Relaxed structures from a DFT study of AlEt3 adsorbed on bare Ni(111)

They can include metastable forms and reference structures, such as a clean host or a free molecule. Learned potentials proposed many of the starting structures, and made any amorphous part.

A slab (Ni64, net moment 39.7 μB), relaxed in vdW-DF2 with the first 32 atoms held:
64
Lattice="10.2343 0 0 -5.1172 8.8632 0 0 0 28.1934" pbc="T T F"
Ni 0 1.478 5.221
Ni 2.558 1.478 5.221
Ni 5.118 1.478 5.221
Ni 7.676 1.478 5.221
Ni -1.279 3.693 5.221
Ni 1.279 3.693 5.221
Ni 3.837 3.693 5.221
Ni 6.397 3.693 5.221
Ni -2.558 5.909 5.221
Ni 0 5.909 5.221
Ni 2.558 5.909 5.221
Ni 5.118 5.909 5.221
Ni -3.837 8.125 5.221
Ni -1.279 8.125 5.221
Ni 1.279 8.125 5.221
Ni 3.837 8.125 5.221
Ni 1.279 0.738 7.31
Ni 3.837 0.738 7.31
Ni 6.397 0.738 7.31
Ni 8.955 0.738 7.31
Ni 0 2.954 7.31
Ni 2.558 2.954 7.31
Ni 5.118 2.954 7.31
Ni 7.676 2.954 7.31
Ni -1.279 5.17 7.31
Ni 1.279 5.17 7.31
Ni 3.837 5.17 7.31
Ni 6.397 5.17 7.31
Ni -2.558 7.386 7.31
Ni 0 7.386 7.31
Ni 2.558 7.386 7.31
Ni 5.118 7.386 7.31
Ni 0 0 9.393
Ni 2.558 0 9.394
Ni 7.675 0 9.393
Ni -1.28 2.216 9.393
Ni 1.279 2.216 9.393
Ni 3.837 2.215 9.392
Ni 6.396 2.215 9.392
Ni -2.558 4.432 9.393
Ni 0 4.431 9.395
Ni 2.557 4.432 9.393
Ni 5.117 4.431 9.392
Ni -3.838 6.647 9.393
Ni -1.28 6.647 9.395
Ni 1.279 6.647 9.395
Ni 3.837 6.647 9.393
Ni -0.001 8.862 9.393
Ni -0.003 1.478 11.461
Ni 2.556 1.478 11.462
Ni 5.114 1.478 11.46
Ni 7.672 1.478 11.461
Ni -1.283 3.693 11.462
Ni 1.276 3.694 11.462
Ni 3.835 3.694 11.46
Ni 6.393 3.694 11.46
Ni -2.562 5.91 11.462
Ni -0.003 5.91 11.463
Ni 2.556 5.91 11.462
Ni 5.114 5.909 11.46
Ni -3.841 8.126 11.462
Ni -1.283 8.126 11.464
Ni 1.276 8.126 11.461
Ni 3.834 8.126 11.46
